Relaxed structures: Pm-3m YbHg(110) on C2/m AlNbO4(110)

2 cells of YbHg(110) on 1 of AlNbO4(110), with [1-1-1] along [1-10]; the film is strained by +5.0% and −0.2% in the plane and −2.3% along its normal. The learned potential PET-MAD placed the film on the substrate, for up to three pairs of terminations. DFT then relaxed up to 6 Å on each side of the interface, with the rest of the substrate held and the rest of the film rigid, and the same atoms of each slab alone.

The interface (12 Al, 10 Hg, 12 Nb, 48 O and 10 Yb atoms), relaxed in r2SCAN+rVV10:
92
Lattice="6.338 0 0 1.8918 6.1866 0 0 0 46.08" pbc="T T F"
O 3.994 6.161 6.596
O 3.838 2.087 6.951
O 5.892 4.483 7.068
Al 3.798 0.165 7.24
O 5.606 0.463 7.354
Nb 5.616 2.739 7.518
O 1.046 2.178 7.967
Nb 2.882 6.098 8.049
O 2.7 4.307 8.304
Al 2.753 2.523 8.54
O 2.998 0.585 8.837
O 4.809 2.817 9.166
O 0.851 0.338 10.098
O 2.631 2.526 10.444
Al 2.703 0.57 10.695
O 4.781 4.952 10.95
Nb 4.639 3.178 11.085
O 4.465 0.881 11.227
O 6.318 2.6 11.607
Nb 6.158 0.302 11.776
O 1.577 4.705 11.904
Al 1.725 2.892 12.122
O 1.836 0.944 12.343
O 3.573 3.113 12.677
O 6.104 0.693 13.696
O 1.504 2.862 14.031
Al 1.615 0.914 14.251
O 3.654 5.287 14.47
Nb 3.519 3.504 14.598
O 3.36 1.206 14.767
O 5.206 2.94 15.177
Nb 5.046 0.642 15.346
O 6.803 5.045 15.474
Al 6.951 3.232 15.693
O 0.724 1.284 15.913
O 2.461 3.453 16.247
O 4.992 1.033 17.267
O 6.729 3.202 17.601
Al 0.502 1.254 17.821
O 2.542 5.627 18.04
Nb 2.407 3.844 18.168
O 2.247 1.546 18.337
O 4.093 3.28 18.747
Nb 3.934 0.982 18.916
O 5.691 5.386 19.044
Al 5.838 3.572 19.263
O 5.949 1.624 19.483
O 1.349 3.794 19.817
O 3.88 1.373 20.837
O 5.617 3.542 21.171
Al 5.728 1.595 21.391
O 7.768 5.967 21.61
Nb 1.295 4.184 21.738
O 1.122 1.899 21.903
O 2.987 3.611 22.292
Nb 2.804 1.33 22.48
O 4.572 5.73 22.555
Al 4.742 3.933 22.778
O 4.85 1.963 23.065
O 6.582 4.136 23.422
O 2.719 1.674 24.393
O 4.46 3.958 24.639
Al 4.567 1.916 24.908
O 4.695 0.13 25.246
Nb 6.393 4.538 25.373
O 6.217 2.263 25.748
O 1.797 3.962 25.833
Nb 1.694 1.707 26.123
Al 3.541 4.258 26.155
O 3.688 2.398 26.503
O 3.385 6.067 26.489
O 5.235 4.466 27.023
Yb 5.316 2.432 28.125
Yb 4.266 5.827 28.704
Hg 2.09 2.699 28.894
Hg 7.421 5.58 29.093
Hg 5.449 4.078 31.204
Hg 1.248 1.079 31.4
Yb 4.399 1.097 31.4
Yb 2.319 4.159 31.481
Hg 3.348 2.62 33.933
Yb 6.517 2.62 33.933
Yb 4.294 5.713 33.933
Hg 7.463 5.713 33.933
Yb 4.46 1.07 36.528
Yb 2.237 4.163 36.528
Hg 1.292 1.074 36.669
Hg 5.407 4.167 36.669
Hg 3.346 2.616 39.073
Hg 7.461 5.71 39.073
Yb 6.516 2.617 39.289
Yb 4.293 5.71 39.289

The strained slab of Pm-3m YbHg(110) alone (10 Hg and 10 Yb atoms), relaxed in r2SCAN+rVV10:
20
Lattice="6.338 0 0 1.8918 6.1866 0 0 0 24" pbc="T T F"
Yb 6.491 2.629 6.858
Yb 4.267 5.722 6.858
Hg 3.322 2.628 6.98
Hg 7.436 5.722 6.98
Hg 1.264 1.083 9.413
Yb 4.434 1.083 9.449
Yb 2.21 4.176 9.448
Hg 5.379 4.176 9.413
Hg 3.322 2.631 11.994
Yb 6.491 2.631 11.994
Yb 4.268 5.724 11.994
Hg 7.437 5.724 11.994
Yb 4.434 1.081 14.589
Yb 2.211 4.174 14.589
Hg 1.267 1.085 14.73
Hg 5.381 4.178 14.73
Hg 3.32 2.627 17.133
Hg 7.435 5.72 17.133
Yb 6.49 2.627 17.35
Yb 4.267 5.721 17.35
